Relaxed surfaces of BeGaB3O7 (P21/m)

Miller indices refer to the conventional cell with roughly a = 6.5 Å, b = 5.2 Å, c = 6.3 Å, beta = 120.6°. A slab's termination, or an adsorbate's site, needn't be the most stable one. Unless it was free, the lattice is the bulk crystal's, which may come from another functional.

A (010) slab (12 B, 4 Be, 4 Ga and 28 O atoms), relaxed in r2SCAN:
48
Lattice="6.3688 0 0 3.1467 5.5747 0 0 0 24.2848" pbc="T T F"
O 4.153 0.764 7.037
O 3.723 3.107 7.047
B 3.408 1.839 7.333
O 6.266 0.307 8.092
B 4.745 0.182 8.198
O 2.303 1.545 8.296
Be 7.099 1.589 8.387
Ga 3.797 4.233 8.456
O 7.56 4.412 8.477
O 6.455 2.55 9.384
O 4.324 1.045 9.453
B 6.726 3.974 9.53
B 3.03 1.713 9.619
O 5.352 4.685 9.564
O 3.206 3.106 9.805
Ga 5.628 1.439 10.777
B 4.872 5.324 10.818
O 3.415 5.423 10.796
O 2.329 1.166 10.864
O 7.366 4.263 10.889
Be 2.607 3.983 10.953
B 6.571 3.892 12.05
O 5.26 4.545 11.989
O 6.466 2.459 12.086
B 2.944 1.682 12.235
O 3.05 3.116 12.199
O 4.256 1.03 12.295
Be 6.908 1.592 13.332
O 2.15 1.312 13.396
O 7.186 4.409 13.421
O 6.1 0.151 13.488
B 4.643 0.25 13.467
Ga 3.888 4.135 13.508
O 6.309 2.469 14.48
O 4.164 0.89 14.721
B 6.486 3.862 14.666
B 2.789 1.601 14.755
O 5.192 4.53 14.832
O 3.06 3.025 14.901
O 1.955 1.163 15.808
Ga 5.718 1.342 15.829
Be 2.416 3.986 15.897
O 7.212 4.03 15.988
B 4.77 5.393 16.087
O 3.25 5.268 16.193
B 6.108 3.736 16.952
O 5.793 2.468 17.238
O 5.362 4.81 17.248

A (100) slab (12 B, 4 Be, 4 Ga and 28 O atoms), relaxed in r2SCAN:
48
Lattice="5.1271 0 0 0 6.3688 0 0 0 24.7078" pbc="T T F"
O 1.282 6.048 6.987
B 1.282 4.784 7.348
O 0.072 4.134 7.648
O 2.491 4.134 7.648
O 1.282 2.088 8.119
O 3.845 2.181 8.067
Be 1.282 0.497 8.317
B 2.585 2.785 8.428
B 5.106 2.785 8.428
Ga 3.845 5.32 8.414
O 0.057 6.307 9.268
O 2.507 6.307 9.268
O 2.606 3.162 9.849
O 5.085 3.162 9.849
B 2.606 0.205 10.677
B 5.084 0.205 10.677
Be 3.845 2.637 10.69
O 3.845 0.99 10.96
Ga 1.282 3.911 10.963
O 1.282 0.892 11.144
O 2.653 5.298 11.417
O 5.038 5.298 11.417
B 3.845 4.827 12.125
O 3.845 3.388 12.164
O 1.282 2.906 12.544
B 1.282 1.466 12.583
O 0.089 0.996 13.29
O 2.474 0.996 13.29
O 3.845 5.401 13.563
Ga 3.845 2.382 13.745
O 1.282 5.303 13.748
Be 1.282 3.656 14.018
B 0.043 6.089 14.031
B 2.521 6.089 14.031
O 0.043 3.131 14.858
O 2.521 3.131 14.858
O 2.62 6.355 15.44
O 5.07 6.355 15.44
Ga 1.282 0.974 16.294
B 0.021 3.508 16.28
B 2.542 3.508 16.28
Be 3.845 5.796 16.391
O 1.282 4.112 16.64
O 3.845 4.205 16.589
O 2.636 2.16 17.06
O 5.055 2.16 17.06
B 3.845 1.509 17.36
O 3.845 0.246 17.72

A (111) slab (24 B, 8 Be, 8 Ga and 56 O atoms), relaxed in r2SCAN:
96
Lattice="8.1761 0 0 0.7053 8.2005 0 0 0 24.3604" pbc="T T F"
O 5.693 2.196 6.565
O 8.028 1.993 7.023
O 3.506 3.051 7.003
O 5.737 6.773 6.951
B 6.772 1.515 7.074
B 4.428 2.093 7.091
O 1.681 7.562 7.402
B 5.909 7.966 7.443
O 4.098 0.736 7.536
O 6.498 0.284 7.69
Be 5.484 5.56 7.785
O 0.812 4.049 7.881
O 6.61 4.439 8.009
B 7.945 4.919 8.148
Ga 2.252 0.291 8.159
B 0.396 2.564 8.191
Ga 2.853 4.144 8.279
Be 8.734 7.498 8.425
O 4.11 5.507 8.513
O 1.616 1.976 8.739
O 8.128 6.073 8.811
O 7.501 2.598 9.259
O 5.072 2.892 9.32
B 6.351 3.557 9.286
O 3.175 7.371 9.721
B 4.231 6.341 9.779
O 5.5 6.995 9.777
O 2.432 3.959 10.044
O 0.967 8.143 9.99
Be 2.086 2.445 10.263
O 6.502 4.488 10.371
O 5.709 0.947 10.532
B 4.781 2.107 10.536
O 3.372 1.516 10.64
B 2.044 7.412 10.634
Ga 7.609 1.41 10.837
Ga 7.917 5.625 10.85
O 1.637 6.019 10.935
B 5.981 7.774 10.902
O 3.997 5.455 10.967
B 2.64 4.913 11.09
O 0.944 2.503 11.334
Be 5.316 4.516 11.439
O 7.149 7.142 11.539
O 4.987 2.982 11.687
B 3.189 0.725 11.895
O 2.499 8.084 11.934
O 4.917 7.893 11.956
O 2.345 4.216 12.426
O 8.102 4.406 12.404
B 0.949 3.374 12.466
O 7.327 1.117 12.673
O 5.871 5.158 12.822
Be 7.704 7.783 12.922
O 3.194 1.596 13.026
B 2.203 7.386 13.271
O 3.207 6.28 13.425
O 0.847 6.845 13.393
Ga 4.705 2.689 13.524
B 7.039 4.526 13.458
Ga 5.103 6.674 13.511
O 0.766 2.582 13.72
B 2.8 4.888 13.726
B 7.533 1.991 13.825
O 6.605 3.151 13.829
O 6.518 7.811 13.99
Be 2.052 1.654 14.097
O 1.707 0.14 14.316
O 3.877 4.157 14.371
O 1.669 4.928 14.639
O 7.52 5.304 14.583
B 0.612 5.958 14.582
O 7.242 1.206 15.041
B 5.963 0.541 15.075
O 4.813 1.5 15.102
O 4.891 6.226 15.55
O 2.522 2.123 15.621
O 0.733 6.792 15.848
Be 4.285 4.801 15.935
Ga 1.99 8.155 16.081
B 3.742 1.535 16.169
Ga 1.887 3.808 16.202
B 5.075 7.38 16.212
O 6.41 7.86 16.352
O 3.326 0.05 16.48
Be 7.535 6.739 16.576
O 5.816 3.815 16.67
O 8.216 3.363 16.824
B 7.11 4.333 16.918
O 3.162 4.737 16.958
B 7.886 2.006 17.27
O 4.286 2.106 17.338
B 5.542 2.583 17.286
O 0.633 1.048 17.357
O 7.283 5.526 17.409
O 6.621 1.902 17.795

A (001) slab (12 B, 4 Be, 4 Ga and 28 O atoms), relaxed in r2SCAN:
48
Lattice="5.1271 0 0 0 6.4389 0 0 0 25.3998" pbc="T T F"
O 1.282 6.37 6.871
O 3.845 6.379 6.917
B 0.015 6.263 7.503
B 2.548 6.263 7.503
O 2.566 5.195 8.544
O 5.124 5.195 8.544
O 0.075 1.307 8.561
O 2.489 1.307 8.561
B 1.282 1.832 8.907
Be 3.845 4.489 8.858
Ga 1.282 4.734 9.836
Ga 3.845 1.578 9.908
O 1.282 2.858 9.876
O 3.845 3.464 10.055
O 0.041 1.061 11.235
O 2.523 1.061 11.235
Be 1.282 2.041 11.297
B 3.845 4.24 11.276
O 2.653 5.104 11.258
O 5.037 5.104 11.258
B 2.606 6.345 12.058
B 5.084 6.345 12.058
O 1.282 3.14 12.511
O 3.845 3.337 12.499
O 1.282 6.224 12.901
O 3.845 6.421 12.889
B 0.043 3.216 13.342
B 2.521 3.216 13.342
Be 3.845 1.081 14.102
O 0.09 4.457 14.142
O 2.474 4.457 14.142
B 1.282 5.321 14.124
O 2.604 2.061 14.165
O 5.086 2.061 14.165
O 1.282 6.097 15.345
O 3.845 0.264 15.524
Ga 1.282 1.544 15.492
Ga 3.845 4.827 15.563
B 3.845 1.29 16.493
Be 1.282 5.072 16.542
O 2.638 1.815 16.839
O 5.053 1.815 16.839
O 0.003 4.366 16.856
O 2.561 4.366 16.856
B 2.579 3.298 17.897
B 5.112 3.298 17.897
O 1.282 3.182 18.483
O 3.845 3.191 18.528
